Relaxed crystal structures

Na6Sn2(BO3)4(SO4) (Fd-3), relaxed in r2SCAN:
{"group": "Fd-3", "origin": 2, "cell": {"a": 14.037}, "sites": [["Na", "48f", 0.411, 0.125, 0.125], ["Sn", "16c", 0, 0, 0], ["B", "32e", 0.2158, 0.2158, 0.2158], ["S", "8b", 0.625, 0.625, 0.625], ["O", "32e", 0.4361, 0.4361, 0.4361], ["O", "96g", 0.0207, 0.1077, 0.2792]]}

Na2Sn(OH)6 (R-3), relaxed in r2SCAN:
{"group": "R-3", "cell": {"a": 5.92, "c": 14.104}, "sites": [["Sn", "3a", 0, 0, 0], ["Na", "6c", 0, 0, 0.3331], ["O", "18f", 0.2928, -0.001, 0.0802], ["H", "18f", 0.2399, -0.0371, 0.1457]]}

Na2MgSnSi4O12 (P2/c), relaxed in r2SCAN:
{"group": "P2/n", "cell": {"a": 9.764, "b": 8.922, "c": 5.333, "beta": 107.63}, "sites": [["Na", "2f", 0.75, 0.057, 0.25], ["Na", "2e", 0.25, 0.5467, 0.25], ["Mg", "2f", 0.75, 0.6436, 0.25], ["Sn", "2e", 0.25, 0.1542, 0.25], ["Si", "4g", 0.0427, 0.8371, 0.2418], ["Si", "4g", 0.5411, 0.3413, 0.2422], ["O", "4g", 0.8673, 0.8358, 0.1413], ["O", "4g", 0.3655, 0.3249, 0.1446], ["O", "4g", 0.112, 0.001, 0.3159], ["O", "4g", 0.6056, 0.5034, 0.3075], ["O", "4g", 0.1017, 0.7621, 0.0141], ["O", "4g", 0.5993, 0.258, 0.0168]]}

Na2MgSnSi4O12 (C2), relaxed in r2SCAN:
{"group": "C2", "cell": {"a": 9.754, "b": 8.919, "c": 5.33, "beta": 107.59}, "sites": [["Na", "2a", 0, 0.303, 0], ["Na", "2b", 0, 0.6988, 0.5], ["Mg", "2a", 0, 0.8913, 0], ["Sn", "2b", 0, 0.0923, 0.5], ["Si", "4c", 0.2924, 0.089, 0.9921], ["Si", "4c", 0.7081, 0.9104, 0.5088], ["O", "4c", 0.3576, 0.2505, 0.0609], ["O", "4c", 0.6401, 0.7457, 0.4368], ["O", "4c", 0.1158, 0.0793, 0.8895], ["O", "4c", 0.8831, 0.9197, 0.6039], ["O", "4c", 0.3513, 0.0075, 0.7652], ["O", "4c", 0.6497, 0.9859, 0.7368]]}

Na2Sn(PO4)2 (P-3), relaxed in r2SCAN:
{"group": "P-3", "cell": {"a": 4.873, "c": 8.427}, "sites": [["Na", "2d", "2/3", "1/3", 0.3518], ["Sn", "1a", 0, 0, 0], ["P", "2d", "1/3", "2/3", 0.2067], ["O", "2d", "1/3", "2/3", 0.3849], ["O", "6g", 0.312, 0.3567, 0.145]]}

Na3MgAlSnO6 (C2), relaxed in r2SCAN:
{"group": "C2", "cell": {"a": 5.25, "b": 9.097, "c": 5.636, "beta": 108.09}, "sites": [["Na", "2b", 0, 0.1667, 0.5], ["Na", "2b", 0, 0.4935, 0.5], ["Na", "2b", 0, 0.8252, 0.5], ["Sn", "2a", 0, -0.0043, 0], ["Mg", "2a", 0, 0.329, 0], ["Al", "2a", 0, 0.662, 0], ["O", "4c", 0.7277, 0.0063, 0.2004], ["O", "4c", 0.2525, 0.1597, 0.1983], ["O", "4c", 0.2199, 0.8208, 0.1998]]}

Na6Mg2Al2HfSnO12 (C2), relaxed in r2SCAN:
{"group": "C2", "cell": {"a": 5.26, "b": 9.116, "c": 11.288, "beta": 108.08}, "sites": [["Na", "4c", 0.0011, 0.171, 0.2494], ["Na", "4c", -0.0019, 0.4975, 0.2495], ["Na", "4c", -0.0001, 0.8277, 0.2495], ["Sn", "2a", 0, -0.0006, 0], ["Mg", "2a", 0, 0.3328, 0], ["Al", "2a", 0, 0.6656, 0], ["Hf", "2b", 0, -0.0004, 0.5], ["Mg", "2b", 0, 0.3328, 0.5], ["Al", "2b", 0, 0.6658, 0.5], ["O", "4c", 0.7268, 0.0102, 0.6003], ["O", "4c", 0.2532, 0.1639, 0.5992], ["O", "4c", 0.2202, 0.8241, 0.6001], ["O", "4c", 0.7277, 0.0101, 0.1001], ["O", "4c", 0.2521, 0.1633, 0.0988], ["O", "4c", 0.2195, 0.8246, 0.0996]]}

Na6MgAl4SnO12 (C2), relaxed in r2SCAN:
{"group": "C2", "cell": {"a": 5.106, "b": 8.843, "c": 11.178, "beta": 107.73}, "sites": [["Na", "4c", 0.0028, 0.169, 0.2543], ["Na", "4c", 0.0062, 0.4991, 0.2543], ["Na", "4c", -0.0004, 0.8324, 0.2543], ["Sn", "2a", 0, 0.0001, 0], ["Mg", "2a", 0, 0.3335, 0], ["Al", "2a", 0, 0.6668, 0], ["Al", "2b", 0, 0.0004, 0.5], ["Al", "2b", 0, 0.3335, 0.5], ["Al", "2b", 0, 0.6665, 0.5], ["O", "4c", 0.7284, 0, 0.5929], ["O", "4c", 0.2284, 0.1668, 0.5921], ["O", "4c", 0.2283, 0.8336, 0.5925], ["O", "4c", 0.7271, 0.0103, 0.1023], ["O", "4c", 0.2539, 0.1656, 0.1023], ["O", "4c", 0.2235, 0.8245, 0.1023]]}

Na3LiSn2O6 (C2/m), relaxed in r2SCAN:
{"group": "C2/m", "cell": {"a": 5.428, "b": 9.397, "c": 5.691, "beta": 108.52}, "sites": [["Na", "2d", 0, 0.5, 0.5], ["Na", "4h", 0, 0.1572, 0.5], ["Li", "2a", 0, 0, 0], ["Sn", "4g", 0, 0.3327, 0], ["O", "4i", 0.7165, 0, 0.2092], ["O", "8j", 0.2476, 0.177, 0.2105]]}

Na6LiScAl2Sn2O12 (C2/m), relaxed in r2SCAN:
{"group": "C2/m", "cell": {"a": 5.27, "b": 9.122, "c": 11.322, "beta": 108.29}, "sites": [["Na", "4i", -0.0069, 0.5, 0.2538], ["Na", "8j", 0.0093, 0.1631, 0.2541], ["Li", "2a", 0, 0, 0], ["Sn", "4g", 0, 0.3333, 0], ["Sc", "2c", 0, 0, 0.5], ["Al", "4h", 0, 0.3327, 0.5], ["O", "4i", 0.71, 0, 0.5946], ["O", "8j", 0.2405, 0.1769, 0.5947], ["O", "4i", 0.7237, 0, 0.108], ["O", "8j", 0.2459, 0.1738, 0.1069]]}

Na6MgScAl3SnO12 (C2), relaxed in r2SCAN:
{"group": "C2", "cell": {"a": 5.193, "b": 8.997, "c": 11.239, "beta": 107.89}, "sites": [["Na", "4c", 0.0006, 0.168, 0.2514], ["Na", "4c", 0.0034, 0.4974, 0.2516], ["Na", "4c", -0.0022, 0.8298, 0.2515], ["Sn", "2a", 0, -0.0017, 0], ["Mg", "2a", 0, 0.3317, 0], ["Al", "2a", 0, 0.6651, 0], ["Sc", "2b", 0, -0.0009, 0.5], ["Al", "2b", 0, 0.3322, 0.5], ["Al", "2b", 0, 0.6654, 0.5], ["O", "4c", 0.7099, -0.0013, 0.5964], ["O", "4c", 0.2411, 0.176, 0.5955], ["O", "4c", 0.241, 0.822, 0.5964], ["O", "4c", 0.7273, 0.0089, 0.1012], ["O", "4c", 0.2528, 0.1629, 0.1003], ["O", "4c", 0.2211, 0.8232, 0.1005]]}

Na4MgAl2SnO8 (C2), relaxed in r2SCAN:
{"group": "C2", "cell": {"a": 5.178, "b": 8.97, "c": 21.436, "beta": 94.62}, "sites": [["Na", "4c", 0.8753, 0.171, 0.126], ["Na", "4c", 0.8754, 0.4978, 0.1261], ["Na", "4c", 0.8753, 0.8302, 0.126], ["Na", "4c", 0.6256, 0.169, 0.3782], ["Na", "4c", 0.6297, 0.4991, 0.3781], ["Na", "4c", 0.6228, 0.832, 0.3782], ["Sn", "2a", 0, 0.0002, 0], ["Mg", "2a", 0, 0.3335, 0], ["Al", "2a", 0, 0.6665, 0], ["Sn", "4c", 0.7509, 0.0001, 0.2521], ["Mg", "4c", 0.7505, 0.3334, 0.2521], ["Al", "4c", 0.7508, 0.6666, 0.2521], ["Al", "2b", 0, 0.5003, 0.5], ["Al", "2b", 0, 0.8334, 0.5], ["Al", "2b", 0, 0.1664, 0.5], ["O", "4c", 0.1818, -0.0001, 0.5459], ["O", "4c", 0.6822, 0.1667, 0.5455], ["O", "4c", 0.6818, 0.8336, 0.5458], ["O", "4c", 0.6769, 0.0105, 0.0507], ["O", "4c", 0.203, 0.1648, 0.0502], ["O", "4c", 0.1712, 0.8249, 0.0505], ["O", "4c", 0.4274, 0.0104, 0.3026], ["O", "4c", 0.9536, 0.1648, 0.3026], ["O", "4c", 0.9217, 0.8249, 0.3026], ["O", "4c", 0.0738, 0.0106, 0.2014], ["O", "4c", 0.548, 0.1649, 0.2019], ["O", "4c", 0.5794, 0.8248, 0.2016]]}

Na15Mg4Al7Sn4O30 (C2), relaxed in r2SCAN:
{"group": "C2", "cell": {"a": 5.192, "b": 8.996, "c": 26.948, "beta": 97.38}, "sites": [["Na", "4c", 0.8988, 0.169, 0.0973], ["Na", "4c", 0.8945, 0.4991, 0.0973], ["Na", "4c", 0.9015, 0.8319, 0.0973], ["Na", "4c", 0.6992, 0.171, 0.2987], ["Na", "4c", 0.6991, 0.4978, 0.2986], ["Na", "4c", 0.6991, 0.83, 0.2987], ["Na", "2b", 0, 0.671, 0.5], ["Na", "2b", 0, 0.9977, 0.5], ["Na", "2b", 0, 0.3301, 0.5], ["Al", "2a", 0, 0.0003, 0], ["Al", "2a", 0, 0.3334, 0], ["Al", "2a", 0, 0.6663, 0], ["Sn", "4c", 0.7985, 0.0001, 0.198], ["Mg", "4c", 0.7988, 0.3334, 0.198], ["Al", "4c", 0.7985, 0.6666, 0.198], ["Sn", "4c", 0.5996, 0.0001, 0.3993], ["Mg", "4c", 0.5996, 0.3334, 0.3993], ["Al", "4c", 0.5996, 0.6664, 0.3993], ["O", "4c", 0.6909, -0.0002, 0.0367], ["O", "4c", 0.1912, 0.1666, 0.0363], ["O", "4c", 0.1909, 0.8335, 0.0365], ["O", "4c", 0.4859, 0.0106, 0.2384], ["O", "4c", 0.0114, 0.1647, 0.2381], ["O", "4c", 0.9798, 0.8248, 0.2383], ["O", "4c", 0.1117, 0.0105, 0.1577], ["O", "4c", 0.5857, 0.1646, 0.1577], ["O", "4c", 0.6178, 0.8249, 0.1577], ["O", "4c", 0.2867, 0.0105, 0.4398], ["O", "4c", 0.8126, 0.1647, 0.4394], ["O", "4c", 0.7806, 0.8249, 0.4397], ["O", "4c", 0.9124, 0.0105, 0.3589], ["O", "4c", 0.3865, 0.1647, 0.3592], ["O", "4c", 0.4186, 0.8249, 0.359]]}

Na15Mg4Al7Sn4O30 (C2), relaxed in r2SCAN:
{"group": "C2", "cell": {"a": 5.186, "b": 45.084, "c": 5.619, "beta": 107.96}, "sites": [["Na", "2b", 0, 0.0333, 0.5], ["Na", "2b", 0, 0.0963, 0.5], ["Na", "2b", 0, 0.16, 0.5], ["Na", "2b", 0, 0.2292, 0.5], ["Na", "2b", 0, 0.2954, 0.5], ["Na", "2b", 0, 0.3625, 0.5], ["Na", "2b", 0, 0.4319, 0.5], ["Na", "2b", 0, 0.4985, 0.5], ["Na", "2b", 0, 0.5651, 0.5], ["Na", "2b", 0, 0.6283, 0.5], ["Na", "2b", 0, 0.6941, 0.5], ["Na", "2b", 0, 0.7612, 0.5], ["Na", "2b", 0, 0.8305, 0.5], ["Na", "2b", 0, 0.8967, 0.5], ["Na", "2b", 0, 0.9639, 0.5], ["Sn", "2a", 0, -0.0017, 0], ["Al", "2a", 0, 0.0657, 0], ["Al", "2a", 0, 0.1276, 0], ["Sn", "2a", 0, 0.1947, 0], ["Mg", "2a", 0, 0.2621, 0], ["Al", "2a", 0, 0.3296, 0], ["Sn", "2a", 0, 0.3973, 0], ["Mg", "2a", 0, 0.4648, 0], ["Al", "2a", 0, 0.5332, 0], ["Al", "2a", 0, 0.597, 0], ["Mg", "2a", 0, 0.6602, 0], ["Al", "2a", 0, 0.7283, 0], ["Sn", "2a", 0, 0.7959, 0], ["Mg", "2a", 0, 0.8633, 0], ["Al", "2a", 0, 0.9309, 0], ["O", "4c", 0.7244, 0.0009, 0.1996], ["O", "4c", 0.2376, 0.0329, 0.1956], ["O", "4c", 0.219, 0.1595, 0.2025], ["O", "4c", 0.7273, 0.1971, 0.201], ["O", "4c", 0.2529, 0.2281, 0.1987], ["O", "4c", 0.2216, 0.3622, 0.2006], ["O", "4c", 0.7276, 0.3997, 0.2017], ["O", "4c", 0.253, 0.4307, 0.1981], ["O", "4c", 0.2288, 0.5637, 0.1835], ["O", "4c", 0.7285, 0.5956, 0.1895], ["O", "4c", 0.2399, 0.6262, 0.1898], ["O", "4c", 0.2216, 0.7608, 0.2007], ["O", "4c", 0.7276, 0.7984, 0.2015], ["O", "4c", 0.2528, 0.8294, 0.1985], ["O", "4c", 0.2217, 0.9635, 0.2017]]}

Na15Mg4Al7Sn4O30 (P1), relaxed in r2SCAN:
{"group": "P1", "cell": {"a": 27.181, "b": 5.648, "c": 5.29, "alpha": 90.19, "beta": 90.08, "gamma": 84.09}, "sites": [["Mg", "1a", 0, 0, 0], ["Sn", "1a", 0.0726, 0.4688, 0.0071], ["Na", "1a", 0.1399, 0.9344, -0.0104], ["Na", "1a", 0.2153, 0.369, -0.0072], ["Al", "1a", 0.281, 0.8483, 0.0074], ["Al", "1a", 0.3425, 0.3151, -0.0054], ["Na", "1a", 0.4077, 0.8166, -0.0209], ["Na", "1a", 0.4739, 0.2845, -0.0304], ["Al", "1a", 0.5326, 0.7275, -0.0207], ["Al", "1a", 0.5951, 0.1944, -0.0267], ["Na", "1a", 0.6566, 0.6851, -0.042], ["Na", "1a", 0.7219, 0.1398, -0.044], ["Sn", "1a", 0.7938, 0.6066, -0.0151], ["Mg", "1a", 0.8642, 0.0734, -0.011], ["Na", "1a", 0.9317, 0.5155, -0.0226], ["Na", "1a", 0.0051, 0.3498, 0.4874], ["Na", "1a", 0.0709, 0.8378, 0.4883], ["Mg", "1a", 0.1438, 0.2896, 0.5103], ["Sn", "1a", 0.212, 0.7473, 0.5072], ["Na", "1a", 0.2843, 0.2034, 0.4952], ["Na", "1a", 0.3499, 0.6624, 0.4902], ["Al", "1a", 0.4076, 0.1654, 0.488], ["Al", "1a", 0.4692, 0.6382, 0.4851], ["Na", "1a", 0.5359, 0.0764, 0.4662], ["Na", "1a", 0.5981, 0.5422, 0.4625], ["Al", "1a", 0.6596, 0.0317, 0.4643], ["Mg", "1a", 0.7216, 0.5009, 0.4717], ["Na", "1a", 0.789, 0.9833, 0.4652], ["Na", "1a", 0.8599, 0.4288, 0.4758], ["Sn", "1a", 0.9322, 0.8828, 0.4897], ["O", "1a", 0.9955, 0.9791, 0.3656], ["O", "1a", 0.0833, 0.4417, 0.3739], ["O", "1a", 0.1523, 0.9487, 0.4264], ["O", "1a", 0.2079, 0.4123, 0.4364], ["O", "1a", 0.2721, 0.8361, 0.342], ["O", "1a", 0.3543, 0.2876, 0.3187], ["O", "1a", 0.4174, 0.8568, 0.417], ["O", "1a", 0.4554, 0.3414, 0.4163], ["O", "1a", 0.5192, 0.7083, 0.306], ["O", "1a", 0.6067, 0.1696, 0.2979], ["O", "1a", 0.6652, 0.7272, 0.3948], ["O", "1a", 0.7125, 0.1715, 0.3951], ["O", "1a", 0.7861, 0.5884, 0.3513], ["O", "1a", 0.872, 0.0464, 0.3558], ["O", "1a", 0.9347, 0.5474, 0.4216], ["O", "1a", 0.0138, 0.323, 0.9157], ["O", "1a", 0.0643, 0.8076, 0.923], ["O", "1a", 0.1368, 0.325, 0.875], ["O", "1a", 0.2229, 0.7837, 0.8759], ["O", "1a", 0.2915, 0.1421, 0.9309], ["O", "1a", 0.3269, 0.623, 0.9203], ["O", "1a", 0.3929, 0.2003, 0.8135], ["O", "1a", 0.4786, 0.6624, 0.8118], ["O", "1a", 0.5434, 0.0247, 0.9099], ["O", "1a", 0.5795, 0.5022, 0.9005], ["O", "1a", 0.6451, 0.0755, 0.7922], ["O", "1a", 0.7329, 0.5184, 0.8404], ["O", "1a", 0.8047, 0.9347, 0.8978], ["O", "1a", 0.8559, 0.4084, 0.9061], ["O", "1a", 0.9341, 0.9389, 0.8647]]}
